Relaxed surfaces of Hf5Co2Te2 (Cmcm)

Miller indices refer to the conventional cell with roughly a = 3.7 Å, b = 14.1 Å, c = 13.8 Å. A slab's termination, or an adsorbate's site, needn't be the most stable one. Unless it was free, the lattice is the bulk crystal's, which may come from another functional.

A (001) slab with OH added as an adsorbate (8 Co, 1 H, 20 Hf, 1 O and 8 Te atoms), relaxed in RPBE with the first 18 atoms held:
38
Lattice="1.8947 7.0937 0 -7.5788 0 0 0 0 27.9734" pbc="T T F"
Te -5.684 5.458 6.235
Te -1.895 5.458 6.235
Hf -5.684 0.406 7.674
Hf -1.895 0.406 7.674
Hf -3.789 3.415 7.653
Hf 0 3.415 7.653
Co -3.789 1.01 9.218
Co 0 1.01 9.218
Co -5.684 2.744 9.185
Co -1.895 2.744 9.185
Hf -5.684 5.461 9.24
Hf -1.895 5.461 9.24
Hf -3.789 3.338 10.812
Hf 0 3.338 10.812
Hf -5.684 0.517 10.877
Hf -1.895 0.517 10.877
Te -5.684 5.436 12.201
Te -1.895 5.436 12.201
Te -3.793 1.662 13.261
Te -0.006 1.659 13.272
Hf -3.817 6.595 14.613
Hf 0.023 6.61 14.596
Hf -5.717 3.751 14.651
Hf -1.873 3.766 14.681
Hf -3.811 1.647 16.224
Co -3.799 4.332 16.229
Co -1.895 6.101 16.194
Hf 0.015 1.639 16.254
Co -0.013 4.354 16.309
Co -5.669 6.082 16.279
Hf -5.708 3.662 17.801
Hf 0.016 6.724 17.761
Hf -1.98 3.763 17.914
Hf -3.709 6.634 17.889
Te -3.788 1.635 19.251
Te -0.005 1.651 19.251
O -2.871 5.195 19.346
H -2.614 5.395 20.261

A (001) slab (8 Co, 20 Hf and 8 Te atoms), relaxed in RPBE with the first 18 atoms held:
36
Lattice="1.8947 7.0937 0 -7.5788 0 0 0 0 27.9734" pbc="T T F"
Te -5.684 5.458 6.235
Te -1.895 5.458 6.235
Hf -5.684 0.406 7.674
Hf -1.895 0.406 7.674
Hf -3.789 3.415 7.653
Hf 0 3.415 7.653
Co -3.789 1.01 9.218
Co 0 1.01 9.218
Co -5.684 2.744 9.185
Co -1.895 2.744 9.185
Hf -5.684 5.461 9.24
Hf -1.895 5.461 9.24
Hf -3.789 3.338 10.812
Hf 0 3.338 10.812
Hf -5.684 0.517 10.877
Hf -1.895 0.517 10.877
Te -5.684 5.436 12.201
Te -1.895 5.436 12.201
Te -3.796 1.653 13.267
Te -0.007 1.652 13.266
Hf -3.795 6.572 14.591
Hf -0.005 6.574 14.594
Hf -5.69 3.749 14.658
Hf -1.897 3.748 14.655
Hf -3.798 1.626 16.23
Hf -0.001 1.627 16.23
Co -3.792 4.345 16.286
Co -0.006 4.346 16.284
Co -5.687 6.078 16.253
Co -1.902 6.081 16.253
Hf -5.687 3.666 17.819
Hf -1.899 3.672 17.817
Hf -3.796 6.677 17.795
Hf -0.006 6.67 17.794
Te -3.793 1.628 19.235
Te -0.008 1.63 19.234
